Relaxed crystal structures

Ta2O5 (C2/c), relaxed in r2SCAN+U:
{"group": "C2/c", "cell": {"a": 12.82, "b": 4.867, "c": 5.534, "beta": 103.82}, "sites": [["Ta", "8f", 0.1403, 0.2463, 0.2655], ["O", "4e", 0, 0.1032, 0.25], ["O", "8f", 0.1103, 0.4453, 0.9751], ["O", "8f", 0.2951, 0.4294, 0.3724]]}

Ba2ZrTiO6 (Fm-3m), relaxed in r2SCAN+U:
{"group": "Fm-3m", "cell": {"a": 8.194}, "sites": [["Ba", "8c", 0.25, 0.25, 0.25], ["Zr", "4a", 0, 0, 0], ["Ti", "4b", 0.5, 0.5, 0.5], ["O", "24e", 0.2572, 0, 0]]}

Ba2HfZrO6 (Fm-3m), relaxed in r2SCAN+U:
{"group": "Fm-3m", "cell": {"a": 8.382}, "sites": [["Ba", "8c", 0.25, 0.25, 0.25], ["Zr", "4a", 0, 0, 0], ["Hf", "4b", 0.5, 0.5, 0.5], ["O", "24e", 0.2509, 0, 0]]}
